Relaxed point defects in HfNi4Pt (F-43m)

Each is one defect in a periodic cell, named by the atoms that it adds and removes. Nearby atoms may have rearranged, and its site needn't be the most stable one. Unless it was free, the lattice is the bulk crystal's, which may come from another functional.

One Hf vacancy (Hf7Ni32Pt8, net moment 12.9 μB), relaxed in r2SCAN:
47
Lattice="6.7065 0 -6.7065 -6.7065 -6.7065 0 0 6.7065 -6.7065" pbc="T T T"
Pt 1.672 1.657 -11.723
Pt 5.049 5.038 -11.745
Ni 0.869 -0.79 -10.987
Ni -0.821 0.822 -10.927
Ni 4.186 2.518 -10.894
Ni 2.524 4.188 -10.895
Hf -0.002 3.351 -10.058
Hf -3.355 -0.007 -10.046
Ni -0.82 -0.838 -9.245
Ni 0.838 0.83 -9.242
Ni 2.523 2.522 -9.229
Ni 4.186 4.187 -9.225
Pt 1.673 -1.683 -8.388
Pt -1.666 1.674 -8.381
Pt 5.031 1.673 -8.38
Pt 1.672 5.016 -8.364
Ni 0.819 -4.223 -7.521
Ni -0.833 -2.526 -7.532
Ni -2.555 -0.842 -7.506
Ni 4.205 -0.828 -7.533
Ni 2.525 0.832 -7.539
Ni 0.838 2.535 -7.537
Ni -0.821 4.22 -7.529
Ni -4.326 0.692 -7.399
Hf -3.349 -3.351 -6.703
Hf -0.002 -0.003 -6.704
Ni 6.631 0.014 -6.721
Hf -3.355 3.339 -6.7
Ni -0.829 -4.207 -5.874
Ni 0.838 -2.527 -5.877
Ni 2.528 -0.834 -5.873
Ni -2.555 0.799 -5.865
Ni 4.205 0.826 -5.879
Ni -0.82 2.538 -5.869
Ni 0.869 4.28 -5.917
Pt -1.684 -1.686 -5.021
Pt 1.673 1.681 -5.024
Ni -2.522 -4.192 -4.182
Ni -4.184 -2.511 -4.196
Ni 0.838 -0.83 -4.18
Ni -0.833 0.824 -4.181
Hf -6.704 -3.357 -3.35
Hf -3.349 -0.004 -3.356
Ni -4.176 -4.229 -2.478
Ni -2.522 -2.525 -2.515
Ni -0.829 -0.833 -2.5
Ni 0.819 0.814 -2.484

One Ni vacancy (Hf8Ni31Pt8, net moment 10.1 μB), relaxed in r2SCAN:
47
Lattice="6.7065 0 -6.7065 -6.7065 -6.7065 0 0 6.7065 -6.7065" pbc="T T T"
Hf 3.357 3.357 -13.408
Pt 1.673 1.673 -11.74
Pt 5.033 5.033 -11.709
Ni 0.828 -0.834 -10.889
Ni -0.834 0.828 -10.889
Ni 4.199 2.559 -10.854
Ni 2.559 4.199 -10.854
Hf 3.357 0.005 -10.056
Hf 0.005 3.357 -10.056
Ni -0.858 -0.858 -9.24
Ni 0.836 0.836 -9.228
Ni 2.559 2.559 -9.214
Pt 1.669 -1.674 -8.38
Pt -1.674 1.669 -8.38
Pt 5.033 1.704 -8.38
Pt 1.704 5.033 -8.38
Ni -0.858 -2.534 -7.565
Ni -2.534 -0.858 -7.565
Ni 0.828 -4.183 -7.54
Ni 4.184 -0.835 -7.541
Ni -4.183 0.828 -7.54
Ni 2.528 0.837 -7.539
Ni 0.837 2.528 -7.539
Ni -0.835 4.184 -7.541
Hf 0.004 0.004 -6.702
Hf 3.352 3.352 -6.704
Ni -0.834 -4.183 -5.879
Ni 0.836 -2.522 -5.871
Ni -4.183 -0.834 -5.879
Ni 2.528 -0.832 -5.869
Ni -2.522 0.836 -5.871
Ni 4.191 0.83 -5.877
Ni -0.832 2.528 -5.869
Ni 0.83 4.191 -5.877
Pt -1.674 -1.674 -5.037
Pt 1.678 1.678 -5.029
Ni -2.52 -4.186 -4.186
Ni -4.186 -2.52 -4.186
Ni 0.837 -0.832 -4.178
Ni -0.832 0.837 -4.178
Hf 3.352 0.002 -3.355
Hf 0.002 3.352 -3.355
Ni -4.186 -4.186 -2.52
Ni -2.522 -2.522 -2.522
Ni -0.835 -0.835 -2.522
Ni 0.83 0.83 -2.516
Hf 0 0 0

One Pt vacancy (Hf8Ni32Pt7, net moment 10.7 μB), relaxed in r2SCAN:
47
Lattice="6.7065 0 -6.7065 -6.7065 -6.7065 0 0 6.7065 -6.7065" pbc="T T T"
Ni 1.686 1.692 -11.751
Pt 5.018 5.058 -11.734
Ni 0.782 -0.764 -10.919
Ni 4.16 2.51 -10.899
Ni 2.509 4.164 -10.904
Hf 3.336 0.006 -10.065
Hf 6.693 3.359 -10.059
Ni -0.851 -0.799 -9.26
Ni 0.782 0.86 -9.295
Ni 2.493 2.51 -9.262
Ni 4.172 4.183 -9.234
Pt 1.663 -1.682 -8.377
Pt -1.689 1.675 -8.41
Pt 5.015 1.684 -8.373
Pt 1.675 5.03 -8.382
Ni 0.832 -4.202 -7.505
Ni -0.838 -2.532 -7.527
Ni -2.534 -0.825 -7.536
Ni 4.177 -0.829 -7.535
Ni -4.198 0.846 -7.516
Ni 2.503 0.831 -7.55
Ni 0.817 2.519 -7.545
Ni -0.845 4.184 -7.536
Hf 3.347 -3.353 -6.706
Hf -0.014 0 -6.712
Hf 3.339 3.356 -6.708
Ni 0.832 -2.554 -5.857
Ni -4.213 -0.797 -5.862
Ni 2.513 -0.833 -5.872
Ni -2.547 0.84 -5.862
Ni 4.2 0.823 -5.85
Ni -0.841 2.518 -5.87
Ni 0.817 4.193 -5.872
Ni -0.792 -4.244 -5.815
Pt -1.691 -1.686 -5.037
Pt 1.673 1.68 -5.032
Ni -2.506 -4.209 -4.175
Ni -4.203 -2.509 -4.184
Ni 0.826 -0.835 -4.187
Ni -0.841 0.833 -4.185
Hf -0.006 -3.347 -3.35
Hf 3.341 -0.003 -3.35
Ni -4.193 -4.187 -2.52
Ni -2.53 -2.524 -2.523
Ni -0.841 -0.832 -2.52
Ni 0.826 0.835 -2.517
Hf -0.006 -0.003 -0.005
